Relaxed point defects in Li2Mg2SiTeS4 (Imm2)

Each is one defect in a periodic cell, named by the atoms that it adds and removes. Nearby atoms may have rearranged, and its site needn't be the most stable one. Unless it was free, the lattice is the bulk crystal's, which may come from another functional.

S in place of one Li atom (Li9Mg10S21Si5Te5, charge +2, atomic moments summing to 0.6 μB), loosely relaxed in r2SCAN:
50
Lattice="0 7.9256 -5.8889 9.6843 1.9814 -2.9445 0 -3.9628 -11.7778" pbc="T T T"
Te 9.555 3.936 -19.077
S 7.276 3.879 -18.068
Mg 3.801 4.003 -17.264
S 3.925 2.009 -15.969
S 7.994 5.982 -15.872
S 7.976 1.943 -15.815
Si 9.649 -1.855 -14.806
Mg 5.845 2.084 -14.397
Mg 5.913 5.96 -14.363
Li 2.337 1.916 -14.202
Te 9.663 7.894 -13.261
S 5.739 0.093 -13.031
S 1.877 3.949 -13.019
S 5.721 4.013 -12.984
S 1.845 -0.059 -12.924
Si 0.117 3.907 -11.891
Si 0.071 -0.015 -11.796
Li 7.524 3.889 -11.51
Li 7.481 -0.013 -11.443
Mg 3.918 0.059 -11.427
Mg 3.871 3.964 -11.438
Li 7.495 7.927 -11.403
Te 0.06 -1.995 -10.158
Te 0.085 1.987 -10.221
S 4.128 -1.952 -10.12
S 7.835 5.892 -10.076
S 3.784 5.968 -10.057
S 4.015 2.02 -10.033
S 7.878 1.966 -10.047
Si 9.589 5.802 -8.948
Mg 5.733 5.691 -8.699
Li 2.375 -1.984 -8.507
Li 2.262 2.012 -8.469
Mg 5.842 1.974 -8.458
Li 2.097 5.916 -8.424
S 5.679 7.964 -7.562
Te 9.649 3.893 -7.303
S 1.8 0.002 -7.132
S 5.753 0.004 -7.078
S 5.681 3.971 -7.074
S 1.718 3.986 -7.019
S 1.776 7.884 -7.023
Si 0.003 -0.02 -6.053
Mg 3.853 0.015 -5.581
Li 7.486 4.064 -5.559
Mg 3.815 3.964 -5.533
S 3.886 1.982 -4.171
S 7.912 2.026 -4.182
Mg 5.814 2.295 -2.815
Li 2.158 1.972 -2.576

S in place of one Mg atom (Li10Mg9S21Si5Te5, charge +2), loosely relaxed in r2SCAN:
50
Lattice="0 7.9256 -5.8889 9.6843 1.9814 -2.9445 0 -3.9628 -11.7778" pbc="T T T"
S 4.081 3.983 -17.271
Li 7.751 3.935 -17.185
S 4.2 2.273 -16.09
S 4.239 5.695 -16.077
S 7.959 1.914 -15.953
S 7.957 5.954 -15.964
Li 2.151 2.079 -14.407
Mg 6.112 2.061 -14.286
Mg 6.119 5.892 -14.264
Te 9.667 3.944 -13.216
Te 9.643 7.905 -13.205
S 1.828 0.029 -13.045
S 5.714 0.055 -13.034
S 1.857 3.965 -12.945
S 5.704 3.964 -12.937
Si 0.063 -0.011 -11.887
Si 0.045 3.966 -11.87
Mg 3.834 0.082 -11.561
Li 7.556 0.017 -11.494
Li 7.371 7.934 -11.502
Li 7.494 3.963 -11.383
Mg 3.854 3.969 -11.345
Te 0.082 -2.025 -10.331
S 7.857 1.955 -10.053
S 3.924 1.915 -10.043
S 3.945 5.993 -9.996
S 7.806 5.984 -10.04
Si 9.615 5.922 -8.961
Si 9.648 1.957 -8.947
Li 2.228 -2.035 -8.465
Li 2.144 1.932 -8.491
Mg 5.81 1.95 -8.52
Mg 5.798 5.846 -8.508
Li 2.11 5.909 -8.524
Te 9.607 3.961 -7.357
S 5.573 -0.046 -7.186
S 1.761 -0.037 -7.105
S 1.715 3.945 -7.148
S 5.691 3.934 -7.102
S 5.752 7.946 -6.789
Mg 3.76 3.9 -5.712
Mg 3.778 0.016 -5.535
Li 7.459 3.865 -5.544
Te -0.001 5.957 -4.441
S 3.853 2.058 -4.165
S 7.634 1.922 -4.087
Si 9.541 1.963 -3.185
Li 2.037 2.011 -2.661
Mg 5.673 2.072 -2.612
S 1.423 -0.009 -1.556

S in place of one Mg atom (Li10Mg9S21Si5Te5, charge -2), loosely relaxed in r2SCAN:
50
Lattice="0 7.9256 -5.8889 9.6843 1.9814 -2.9445 0 -3.9628 -11.7778" pbc="T T T"
Li 4.436 4.452 -17.335
S 7.878 2.057 -15.911
S 7.973 5.921 -15.895
S 3.835 0.936 -15.722
S 3.832 3.027 -15.662
Si 9.64 1.994 -14.811
Li 2.036 2.027 -14.465
Mg 5.773 1.994 -14.391
Mg 5.959 5.91 -14.369
S 5.769 -0.048 -12.98
S 1.768 0.077 -12.943
S 1.809 3.964 -12.948
S 5.876 3.95 -12.925
Si 0.027 4.045 -11.827
Mg 3.923 3.924 -11.513
Li 7.657 8.062 -11.518
Li 7.554 -0.103 -11.438
Mg 3.897 0.041 -11.449
Li 7.635 3.926 -11.435
Te 0.033 -2.003 -10.274
Te 0.056 2.004 -10.238
S 4.083 5.87 -10.165
Te 0.258 6.032 -10.188
S 8.042 5.99 -10.247
S 8.013 1.942 -10.09
S 4.048 2.008 -10.074
S 4.077 -1.766 -9.938
Mg 6.041 5.909 -8.73
Li 2.241 -2.068 -8.558
Mg 5.952 1.923 -8.592
Li 2.237 1.989 -8.586
Li 3.356 6.767 -8.056
Te 9.571 7.986 -7.455
S 5.515 7.803 -7.422
S 5.862 3.948 -7.284
S 1.875 4.074 -7.323
S 1.871 -0.007 -7.186
S 5.887 0.007 -7.144
Si 0.131 4.061 -6.146
Si 0.114 -0.008 -6.013
Mg 3.897 3.648 -5.945
Mg 3.973 -0.142 -5.684
Li 7.517 4.097 -5.582
Te 0.059 2.09 -4.499
S 3.948 1.824 -4.35
S 7.747 2.095 -4.201
Si 9.608 2.055 -3.193
Mg 5.737 1.954 -2.68
Li 2.219 2.218 -2.742
S 1.536 0.216 -1.508

S in place of one Mg atom (Li10Mg9S21Si5Te5, charge -1, atomic moments summing to 0.6 μB), loosely relaxed in r2SCAN:
50
Lattice="0 7.9256 -5.8889 9.6843 1.9814 -2.9445 0 -3.9628 -11.7778" pbc="T T T"
Te 9.55 4.027 -19.149
Li 3.703 4.479 -17.624
S 7.965 2.06 -15.977
S 7.998 5.943 -15.935
S 3.921 1.029 -15.63
S 3.979 3.073 -15.601
Mg 5.934 5.895 -14.482
Mg 6.041 1.888 -14.399
Li 2.035 2.074 -14.441
S 5.825 3.895 -13.053
S 5.764 -0.106 -13.018
S 1.818 0.09 -12.95
S 1.825 4.004 -12.97
Si 0.01 0.053 -11.871
Si 0.041 4.049 -11.843
Mg 3.899 0.036 -11.454
Mg 3.918 3.896 -11.54
Li 7.662 8.035 -11.54
Li 7.537 -0.054 -11.417
Li 7.565 3.964 -11.437
Te 0.001 -1.941 -10.268
Te 0.042 2.037 -10.231
S 4.159 5.85 -10.22
S 8.05 6.005 -10.196
Te 0.243 6.059 -10.248
S 4.071 1.996 -10.082
S 8.025 1.978 -10.081
S 4.006 -1.852 -10.02
Mg 6.028 5.919 -8.667
Mg 5.968 1.92 -8.581
Li 2.251 2.065 -8.58
Li 2.218 -1.982 -8.538
Li 3.171 6.554 -8.182
S 5.898 3.933 -7.251
S 5.323 7.739 -7.33
S 5.895 -0.041 -7.194
S 1.897 0.061 -7.187
S 1.918 4.142 -7.231
Si 0.136 4.094 -6.093
Si 0.137 0.045 -6.022
Mg 3.964 3.642 -5.901
Mg 3.999 -0.127 -5.699
Li 7.583 4.048 -5.582
Te 0.099 2.106 -4.483
S 3.98 1.839 -4.318
S 7.79 2.06 -4.173
Si 9.614 2.05 -3.106
Li 2.236 2.164 -2.71
Mg 5.767 1.833 -2.633
S 1.639 0.209 -1.325

Te in place of one Li atom (Li9Mg10S20Si5Te6, charge +1), loosely relaxed in r2SCAN:
50
Lattice="0 7.9256 -5.8889 9.6843 1.9814 -2.9445 0 -3.9628 -11.7778" pbc="T T T"
Mg 3.767 3.954 -17.278
Te 7.083 3.976 -16.833
S 3.883 1.936 -15.979
S 7.838 1.664 -15.755
S 7.861 6.293 -15.728
Li 2.067 1.991 -14.471
Mg 5.652 1.96 -14.337
Mg 5.693 5.968 -14.323
Te 9.643 3.948 -13.229
S 1.77 0.022 -13.031
S 5.707 -0.036 -12.989
S 1.783 3.956 -12.994
S 5.68 3.956 -13.011
Si 0.056 -0.051 -11.845
Si 0.066 4.035 -11.807
Mg 3.843 0.009 -11.454
Li 7.516 0.158 -11.531
Li 7.458 3.932 -11.474
Li 7.483 7.905 -11.497
Mg 3.862 3.98 -11.422
Te 0.051 -2.047 -10.283
S 7.961 5.911 -10.162
Te 0.071 6.003 -10.203
S 3.916 -1.965 -10.077
S 3.98 1.983 -10.093
S 4.038 5.973 -10.068
S 7.917 2.018 -10.029
Li 2.219 1.92 -8.556
Mg 5.948 5.865 -8.61
Li 2.199 -1.98 -8.468
Mg 5.821 1.987 -8.521
Li 2.304 5.944 -8.498
Te 9.674 7.908 -7.509
S 1.883 3.917 -7.219
S 5.753 3.981 -7.152
S 5.666 7.918 -7.158
S 1.856 7.966 -7.191
S 1.815 -0.011 -7.109
S 5.695 0.039 -7.119
Si 0.088 3.953 -6.131
Si 0.033 0.02 -5.999
Li 7.563 3.868 -5.714
Mg 3.872 0.021 -5.552
Mg 3.886 3.932 -5.604
Te 0.079 2.028 -4.432
S 7.939 1.979 -4.251
S 4.034 1.987 -4.176
Li 2.253 2.029 -2.657
Mg 5.924 2.063 -2.7
Si 0.058 -0.02 -0.219

Te in place of one Li atom (Li9Mg10S20Si5Te6, charge +3), loosely relaxed in r2SCAN:
50
Lattice="0 7.9256 -5.8889 9.6843 1.9814 -2.9445 0 -3.9628 -11.7778" pbc="T T T"
Te 9.628 4.006 -19.099
Mg 3.208 3.815 -17.487
Te 6.075 3.927 -16.487
S 4.083 5.667 -16.061
S 4.232 2.061 -16.019
S 7.863 6.047 -15.872
S 7.916 1.846 -15.816
Li 2.196 2.037 -14.396
Mg 5.927 6.131 -14.178
Mg 5.995 1.777 -14.111
Te 9.65 7.964 -13.244
S 5.717 3.96 -13.143
S 1.857 0.041 -13.032
S 1.785 3.956 -13.001
S 5.851 -0.157 -12.816
Si 0.116 0.051 -11.858
Si 0.033 3.97 -11.84
Mg 3.883 -0.01 -11.459
Li 7.741 0.05 -11.452
Mg 3.855 3.955 -11.459
Li 7.49 4.006 -11.47
Li 7.45 7.986 -11.461
Te 0.204 -1.979 -10.331
Te 0.023 2 -10.239
S 3.996 1.956 -10.115
S 7.914 2.02 -10.1
S 4.034 5.958 -10.105
S 7.951 6.008 -10.103
Mg 5.866 2.017 -8.572
Li 2.198 5.823 -8.647
Mg 5.923 5.809 -8.619
Li 2.276 2.032 -8.487
Li 2.307 -1.975 -8.31
S 1.522 7.866 -7.375
S 1.821 0.048 -7.111
S 5.627 0.148 -7.07
S 1.863 4.016 -7.075
S 5.782 3.964 -7.149
S 5.412 7.844 -7.075
Si 0.01 0.046 -6.039
Si 0.04 3.998 -6.012
Mg 3.941 3.859 -5.649
Li 7.542 3.911 -5.63
Mg 3.798 0.074 -5.487
Te 0.006 2.019 -4.418
S 3.938 2.046 -4.071
S 7.742 2.005 -4.127
Si 9.561 1.96 -3.107
Li 2.093 2.035 -2.648
Mg 5.81 2.015 -2.591

Te in place of one Li atom (Li9Mg10S20Si5Te6, charge -1), loosely relaxed in r2SCAN:
50
Lattice="0 7.9256 -5.8889 9.6843 1.9814 -2.9445 0 -3.9628 -11.7778" pbc="T T T"
Te 6.864 4.962 -17.342
Mg 3.759 4.105 -17.226
S 3.812 2.049 -15.997
S 7.933 1.851 -15.889
S 8.041 6.342 -15.451
Si 9.666 1.806 -14.768
Mg 5.772 2.113 -14.549
Li 2.004 1.858 -14.427
Mg 5.719 6.019 -14.402
Te 9.563 -0.159 -13.107
S 5.527 0.182 -13.132
S 5.751 4.019 -13.072
S 1.768 -0.125 -12.943
S 1.85 3.817 -12.87
Li 7.271 -0.121 -11.558
Si 0.178 3.921 -11.597
Li 7.511 3.825 -11.503
Mg 3.96 3.964 -11.459
Li 7.532 7.852 -11.481
Mg 3.802 0.067 -11.44
Te 0.076 1.796 -10.16
S 7.995 5.805 -10.198
Te 0.213 5.985 -10.056
S 4.091 5.952 -10.103
S 7.923 1.904 -10
S 4.079 2.022 -10.049
S 3.73 -1.83 -9.947
Si 9.541 9.767 -8.861
Mg 6.001 5.941 -8.599
Li 2.315 1.808 -8.506
Mg 5.897 2.036 -8.454
Li 2.025 -2.122 -8.39
Li 2.448 6.002 -8.394
Te 9.4 7.683 -7.374
S 5.268 7.975 -7.422
S 1.919 3.868 -7.268
S 1.815 -0.119 -7.067
S 5.721 0.064 -7.094
S 5.812 4.052 -7.111
S 1.684 7.865 -6.969
Si 0.129 3.872 -6.14
Si 0.03 -0.086 -5.949
Li 7.592 3.928 -5.564
Mg 3.878 4.05 -5.639
Mg 3.884 0.033 -5.541
Te 0.072 1.927 -4.433
S 3.888 2.078 -4.263
S 7.793 1.919 -4.158
Mg 5.722 2.15 -2.685
Li 2.206 1.884 -2.584

Te in place of one Li atom (Li9Mg10S20Si5Te6, charge +2, atomic moments summing to 0.6 μB), loosely relaxed in r2SCAN:
50
Lattice="0 7.9256 -5.8889 9.6843 1.9814 -2.9445 0 -3.9628 -11.7778" pbc="T T T"
Te 9.678 3.958 -19.1
Mg 3.626 3.928 -17.305
Te 6.983 4.002 -17.064
S 3.965 1.962 -15.976
S 7.917 1.775 -15.809
S 7.9 6.191 -15.797
Li 2.219 1.974 -14.367
Mg 5.734 1.961 -14.308
Mg 5.758 5.984 -14.276
Te 9.673 7.956 -13.19
S 1.845 -0.001 -13.001
S 5.752 -0.033 -12.985
S 1.825 3.964 -13.014
S 5.721 3.962 -13
Si 0.117 -0.001 -11.837
Si 0.108 4.001 -11.833
Li 7.53 0.158 -11.493
Li 7.445 7.91 -11.452
Mg 3.901 0.014 -11.432
Mg 3.876 3.95 -11.425
Li 7.486 3.963 -11.447
Te 0.009 1.997 -10.263
Te 0.068 -1.98 -10.241
S 4.054 -2.023 -10.124
S 3.97 1.975 -10.06
S 3.924 5.945 -10.071
S 7.88 5.949 -10.064
S 7.878 2.027 -10.026
Si 9.683 1.999 -8.955
Si 9.658 5.895 -8.951
Mg 5.817 5.797 -8.622
Li 2.312 -1.957 -8.461
Li 2.229 1.992 -8.481
Mg 5.808 1.985 -8.492
Li 2.182 5.906 -8.506
S 5.484 7.906 -7.266
S 1.783 0.01 -7.114
S 5.668 0.04 -7.085
S 1.768 3.974 -7.087
S 5.696 3.968 -7.108
S 1.709 7.892 -7.13
Mg 3.832 3.929 -5.569
Li 7.49 3.859 -5.64
Mg 3.818 0.009 -5.542
Te 0 1.974 -4.362
S 3.908 1.98 -4.161
S 7.844 1.958 -4.154
Si 9.626 1.998 -3.059
Mg 5.792 2.092 -2.715
Li 2.166 1.973 -2.605

Te in place of one Li atom (Li9Mg10S20Si5Te6, charge -2, atomic moments summing to 0.5 μB), loosely relaxed in r2SCAN:
50
Lattice="0 7.9256 -5.8889 9.6843 1.9814 -2.9445 0 -3.9628 -11.7778" pbc="T T T"
Mg 3.726 4.071 -17.209
Te 6.961 5.02 -17.171
S 3.816 2.014 -15.97
S 7.893 1.741 -15.918
S 8.149 6.44 -15.379
Si 9.624 1.73 -14.768
Mg 5.793 2.066 -14.535
Mg 5.761 5.972 -14.486
Li 2.018 1.872 -14.361
Te 9.539 -0.216 -13.123
S 5.508 0.139 -13.104
S 5.78 4.002 -13.088
S 1.731 -0.177 -12.971
S 1.898 3.87 -12.884
Li 7.577 3.873 -11.551
Li 7.281 -0.096 -11.523
Si 0.298 3.969 -11.475
Mg 3.978 3.964 -11.486
Li 7.546 7.866 -11.548
Mg 3.74 0.044 -11.448
Te 0.061 1.72 -10.264
S 7.974 5.858 -10.208
S 4.056 2.013 -10.072
S 4.109 5.943 -10.102
Te 0.214 6.191 -10.083
S 3.706 -1.855 -9.952
S 7.91 1.976 -10.026
Si 9.534 9.732 -8.836
Li 2.238 1.857 -8.571
Mg 5.998 5.941 -8.568
Mg 5.883 2.008 -8.489
Li 1.986 -2.079 -8.389
Li 2.436 6.043 -8.413
Te 9.45 7.669 -7.36
S 1.908 3.912 -7.271
S 5.331 7.944 -7.307
S 1.807 -0.047 -7.093
S 5.704 0.025 -7.141
S 5.783 4.008 -7.119
S 1.681 7.862 -6.956
Si 0.11 3.933 -6.155
Si 0.02 0.018 -5.962
Mg 3.874 0.005 -5.574
Li 7.573 3.833 -5.576
Mg 3.862 4.016 -5.62
Te 0.046 2.025 -4.466
S 3.904 2.027 -4.248
S 7.773 1.863 -4.131
Li 2.167 1.86 -2.607
Mg 5.723 2.089 -2.633

Te in place of one Mg atom (Li10Mg9S20Si5Te6, charge +2), loosely relaxed in r2SCAN:
50
Lattice="0 7.9256 -5.8889 9.6843 1.9814 -2.9445 0 -3.9628 -11.7778" pbc="T T T"
Te 3.78 3.978 -17.253
Li 7.677 3.932 -17.241
S 7.953 5.928 -15.974
S 7.98 1.933 -15.949
S 4.16 1.998 -15.916
Li 2.173 2.003 -14.37
Mg 6.119 2.013 -14.264
Mg 6.125 5.933 -14.25
Te 9.653 7.895 -13.242
S 1.87 0.002 -13.011
S 5.766 0.018 -12.985
S 1.858 3.956 -12.991
S 5.734 3.965 -12.971
Si 0.085 -0.015 -11.885
Si 0.053 3.957 -11.904
Li 7.601 -0.003 -11.465
Mg 3.885 0.125 -11.504
Li 7.417 7.949 -11.506
Mg 3.874 3.982 -11.402
Li 7.511 3.969 -11.413
Te 0.108 -2.051 -10.348
Te 0.015 1.969 -10.286
S 7.881 1.969 -10.072
S 7.843 5.995 -10.071
S 4.192 -1.984 -10.019
S 3.953 1.987 -10.039
S 3.959 5.987 -10.046
Si 9.667 1.967 -8.962
Si 9.643 5.942 -8.981
Mg 5.812 5.847 -8.557
Li 2.124 5.851 -8.604
Li 2.176 1.971 -8.501
Mg 5.838 1.987 -8.522
Li 2.236 -1.979 -8.426
Te 9.611 3.985 -7.381
S 5.634 0.005 -7.166
S 1.781 0.004 -7.112
S 1.763 3.963 -7.132
S 5.702 3.965 -7.108
S 5.709 7.927 -6.941
Mg 3.803 3.868 -5.662
Mg 3.815 0.017 -5.558
Li 7.471 3.914 -5.564
Te 0.01 5.984 -4.463
S 3.87 2.011 -4.152
S 7.637 1.953 -4.13
Si 9.525 1.97 -3.217
Li 2.036 2.051 -2.708
Mg 5.696 2.071 -2.616
S 1.368 -0.023 -1.676

Te in place of one Mg atom (Li10Mg9S20Si5Te6, charge +1, atomic moments summing to 0.6 μB), loosely relaxed in r2SCAN:
50
Lattice="0 7.9256 -5.8889 9.6843 1.9814 -2.9445 0 -3.9628 -11.7778" pbc="T T T"
Li 7.695 3.948 -17.316
Te 4.134 3.96 -17.11
S 7.928 1.96 -15.95
S 7.909 5.928 -15.947
S 4.059 1.789 -15.815
Li 2.119 1.993 -14.378
Mg 6.007 1.953 -14.286
Mg 5.991 5.991 -14.282
Te 9.681 3.941 -13.203
S 1.818 0.015 -13.007
S 1.803 3.95 -12.994
S 5.711 3.967 -13.024
S 5.751 -0.022 -12.943
Si 0.031 -0.004 -11.886
Si 0.009 3.945 -11.882
Li 7.583 -0.014 -11.452
Mg 3.847 0.128 -11.49
Li 7.478 7.961 -11.476
Li 7.482 3.938 -11.45
Mg 3.862 3.99 -11.448
Te 0.052 -2.034 -10.361
Te 0.002 5.922 -10.288
S 3.966 2.025 -10.055
S 7.889 1.963 -10.051
S 3.965 5.969 -10.078
S 7.871 5.959 -10.115
S 4.043 -1.796 -9.916
Si 9.659 5.921 -9.002
Si 9.677 1.982 -8.939
Li 2.181 5.882 -8.552
Mg 5.836 5.876 -8.591
Li 2.185 1.952 -8.524
Mg 5.833 2.004 -8.512
Li 2.126 -1.985 -8.443
Te 9.624 3.991 -7.355
S 1.775 3.93 -7.157
S 1.785 -0.001 -7.103
S 5.698 0.055 -7.107
S 5.681 3.989 -7.13
S 5.915 7.917 -7.138
Mg 3.838 0.014 -5.558
Mg 3.8 3.854 -5.646
Li 7.449 3.951 -5.582
Te 0.049 5.962 -4.505
S 3.879 1.983 -4.152
S 7.674 1.989 -4.166
Si 9.559 1.974 -3.234
Li 2.078 2.033 -2.659
Mg 5.732 2.055 -2.635
S 1.431 -0.014 -1.628

Te in place of one Si atom (Li10Mg10S20Si4Te6, charge +2), loosely relaxed in r2SCAN:
50
Lattice="0 7.9256 -5.8889 9.6843 1.9814 -2.9445 0 -3.9628 -11.7778" pbc="T T T"
Te 9.659 5.951 -20.559
Mg 3.997 3.939 -17.285
Li 7.405 3.967 -17.27
Te 0.035 1.715 -15.994
S 3.976 1.947 -15.977
S 7.902 5.949 -15.972
S 7.903 1.977 -15.923
Si 9.679 2.119 -14.824
Mg 5.809 1.986 -14.395
Mg 5.828 5.946 -14.421
Li 2.365 1.986 -14.287
S 5.697 3.972 -13.059
S 1.775 -0.01 -12.974
S 5.695 -0.001 -13.043
Te 9.672 0.271 -12.987
S 1.791 3.965 -13.022
Si 0.004 3.996 -11.925
Mg 3.877 3.968 -11.471
Li 7.437 3.989 -11.491
Li 7.47 7.849 -11.548
Mg 3.874 0.018 -11.449
Li 7.317 -0.008 -11.366
Te 0.001 2.066 -10.255
Te 0.011 5.965 -10.303
S 3.984 -1.98 -10.114
S 3.984 1.995 -10.107
S 7.921 2.006 -10.106
S 3.977 5.95 -10.11
S 7.892 5.958 -10.067
Si 9.68 5.818 -9.007
Li 2.216 5.847 -8.596
Li 2.246 1.993 -8.545
Mg 5.816 1.985 -8.54
Mg 5.803 5.916 -8.543
Li 2.358 -2.009 -8.445
Te 9.667 3.904 -7.347
S 1.804 0.003 -7.171
S 5.72 0.005 -7.183
S 5.716 3.954 -7.16
S 5.739 7.895 -7.159
S 1.792 3.951 -7.119
S 1.916 7.915 -7.144
Si 0.024 -0.034 -6.066
Mg 3.89 -0.027 -5.618
Mg 3.881 3.956 -5.6
Li 7.451 4.047 -5.618
S 3.939 1.96 -4.246
S 7.711 1.978 -4.197
Li 2.19 2.053 -2.677
Mg 5.652 1.973 -2.568

Li in place of one S atom (Li11Mg10S19Si5Te5, charge +1), loosely relaxed in r2SCAN:
50
Lattice="0 7.9256 -5.8889 9.6843 1.9814 -2.9445 0 -3.9628 -11.7778" pbc="T T T"
Te 9.558 3.968 -19.063
Mg 3.795 3.955 -17.451
Li 7.375 4.002 -17.27
S 7.802 5.954 -15.96
S 3.95 2.04 -15.91
S 7.869 1.985 -15.917
Si 9.633 2.011 -14.755
Li 2.093 1.328 -14.72
Li 3.694 3.937 -14.472
Mg 5.885 1.878 -14.368
Mg 5.933 6.008 -14.342
Te 9.672 4.047 -13.278
Te 9.641 7.885 -13.28
Te 9.587 0.012 -13.142
S 5.667 -0.032 -12.962
S 5.562 3.926 -13.018
S 1.777 -0.081 -12.875
Si 0.147 3.999 -12.223
Li 7.545 3.966 -11.51
Mg 3.847 -0.051 -11.404
Li 7.412 0.004 -11.366
Li 7.523 7.935 -11.434
Mg 4.159 3.912 -11.063
S 3.959 -2.083 -9.986
S 7.834 2.022 -10.02
S 7.822 5.93 -10.043
S 3.904 5.974 -9.978
S 3.939 1.859 -9.932
Si 9.617 1.982 -8.883
Si 9.599 5.939 -8.914
Li 2.118 -1.406 -8.753
Li 2.072 2.052 -8.462
Mg 5.801 5.949 -8.46
Li 2.037 5.952 -8.52
Mg 5.839 1.938 -8.394
Te 9.612 3.979 -7.27
S 5.669 3.967 -7.091
S 1.711 7.915 -7.07
S 5.677 7.932 -7.12
S 5.679 -0.026 -7.017
S 1.754 0.095 -7.011
S 1.723 4.019 -7.05
Mg 3.812 3.962 -5.572
Mg 3.809 0.034 -5.485
Li 7.445 3.97 -5.535
S 3.891 2.04 -4.125
S 7.837 1.996 -4.127
Si 9.614 1.999 -3.008
Li 2.112 1.938 -2.583
Mg 5.774 1.979 -2.604

Li in place of one S atom (Li11Mg10S19Si5Te5, charge +3), loosely relaxed in r2SCAN:
50
Lattice="0 7.9256 -5.8889 9.6843 1.9814 -2.9445 0 -3.9628 -11.7778" pbc="T T T"
Li 7.839 3.882 -17.504
Mg 3.558 3.916 -17.435
Te 0.19 2.034 -16.208
S 7.825 1.95 -15.957
Li 5.786 3.661 -15.976
S 7.892 5.9 -16.012
S 3.992 2.012 -15.913
S 4.013 5.789 -15.887
Mg 5.786 0.64 -15.088
Si 9.604 1.977 -14.789
Si 9.611 5.962 -14.77
Mg 5.911 6.642 -14.765
Li 2.301 2.008 -14.241
Te 9.488 3.963 -13.172
Te 9.66 7.921 -13.14
S 1.725 0.063 -12.927
S 1.758 3.967 -12.88
S 5.707 -0.091 -12.847
Li 7.604 0.064 -11.495
Mg 3.761 -0.062 -11.398
Li 7.487 8.05 -11.343
Li 7.63 3.985 -11.096
Mg 3.273 4 -10.915
Te 0.072 -1.939 -10.212
S 3.997 1.935 -10.005
S 4.05 6.029 -9.983
S 7.875 6.051 -9.962
S 7.893 1.938 -9.932
Li 2.136 1.877 -8.49
Li 2.2 6.019 -8.481
Li 2.274 -1.974 -8.367
Mg 5.819 2.084 -8.372
Mg 5.867 5.938 -8.365
S 1.788 3.961 -7.206
S 1.844 -0.007 -7.012
S 5.721 0.078 -7.014
S 5.744 4.002 -6.972
S 5.731 7.787 -6.79
Si 0.041 4.003 -6.02
Si 0.041 -0.001 -5.93
Li 7.685 3.906 -5.676
Mg 3.738 4.002 -5.626
Mg 3.876 0.135 -5.43
Te 0.117 2.037 -4.388
S 7.766 2.093 -3.99
S 4.169 2.176 -4.032
Si 9.642 2.064 -3.032
Li 2.258 2.144 -2.608
Mg 5.856 1.779 -2.279
S 1.661 0.106 -1.344

Li in place of one S atom (Li11Mg10S19Si5Te5, charge +2, atomic moments summing to 0.5 μB), loosely relaxed in r2SCAN:
50
Lattice="0 7.9256 -5.8889 9.6843 1.9814 -2.9445 0 -3.9628 -11.7778" pbc="T T T"
Te 9.591 3.973 -19.059
Mg 3.81 3.953 -17.486
Li 7.386 3.96 -17.308
S 4.001 2.043 -15.953
S 7.876 1.984 -15.943
S 7.686 5.953 -15.932
Li 2.177 1.159 -14.841
Si 9.633 1.968 -14.796
Si 9.455 5.976 -14.811
Li 3.741 3.91 -14.538
Mg 5.901 1.877 -14.381
Mg 5.803 6.031 -14.287
Te 9.583 -0.006 -13.166
Te 9.632 7.945 -13.214
S 5.683 -0.025 -12.975
S 5.569 3.922 -13.021
S 1.784 -0.083 -12.884
Li 7.519 3.969 -11.485
Mg 3.868 -0.054 -11.427
Li 7.41 0.034 -11.394
Li 7.475 7.933 -11.357
Mg 4.231 3.902 -11.025
Te 0.002 2.006 -10.285
S 7.847 5.929 -10.051
S 3.937 -2.087 -10.009
S 7.835 2.01 -10.03
S 3.916 5.981 -9.997
S 3.939 1.84 -9.934
Si 9.611 2.031 -8.903
Si 9.611 5.944 -8.908
Li 2.118 -1.288 -8.85
Li 2.119 5.928 -8.478
Mg 5.816 5.978 -8.478
Mg 5.838 1.937 -8.399
Li 2.151 2.07 -8.394
Te 9.61 3.985 -7.266
S 5.682 3.98 -7.141
S 1.719 7.902 -7.091
S 5.698 7.956 -7.142
S 5.69 0.004 -6.989
S 1.755 0.084 -7.005
S 1.736 4.018 -7.04
Mg 3.853 3.973 -5.606
Li 7.425 3.953 -5.555
Mg 3.812 0.062 -5.467
S 7.85 1.998 -4.134
S 3.88 2.079 -4.128
Si 9.628 1.977 -3.023
Li 2.118 1.918 -2.584
Mg 5.778 1.996 -2.625

Li in place of one Te atom (Li11Mg10S20Si5Te4, charge +3), loosely relaxed in r2SCAN:
50
Lattice="0 7.9256 -5.8889 9.6843 1.9814 -2.9445 0 -3.9628 -11.7778" pbc="T T T"
Li 7.408 3.949 -17.376
Mg 3.909 3.871 -17.301
S 8.007 6.015 -16.049
S 3.987 1.917 -15.939
S 7.909 1.967 -15.877
Li 0.134 4.565 -14.689
Mg 5.799 5.915 -14.557
Li 2.276 2.041 -14.4
Mg 5.76 1.956 -14.323
Te 9.627 8.023 -13.181
S 5.71 4.007 -13.112
S 5.85 -0.054 -13.01
S 1.788 0.011 -13.005
S 1.779 4.062 -13.025
Si 0.017 0.532 -12.163
Si 0.029 4.1 -11.827
Li 7.274 7.861 -11.575
Mg 3.936 -0.023 -11.485
Mg 3.962 3.972 -11.455
Li 7.408 4.003 -11.489
Li 7.097 0.164 -11.099
S 4.027 1.964 -10.174
Te 0.039 2.091 -10.245
S 3.842 -2.019 -10.146
S 7.882 2.088 -10.053
S 3.97 5.959 -10.139
S 7.88 5.968 -10.098
Si 9.645 9.424 -9.304
Si 9.664 2.043 -8.955
Si 9.676 5.843 -9.046
Li 2.254 5.92 -8.574
Li 2.364 1.992 -8.512
Mg 5.799 1.999 -8.522
Mg 5.788 5.908 -8.544
Li 2.88 -1.79 -8.031
Te 9.671 7.896 -7.375
S 5.55 -0.062 -7.282
Te 9.661 3.998 -7.324
S 5.673 3.951 -7.159
S 1.755 0.079 -7.115
S 1.791 3.974 -7.148
S 5.685 7.861 -7.132
S 1.768 7.98 -7.1
Li 7.449 4.007 -5.681
Mg 3.831 0.044 -5.558
Mg 3.864 3.938 -5.575
S 3.985 1.988 -4.182
S 7.846 2.004 -4.192
Li 2.166 1.996 -2.755
Mg 5.747 1.914 -2.566
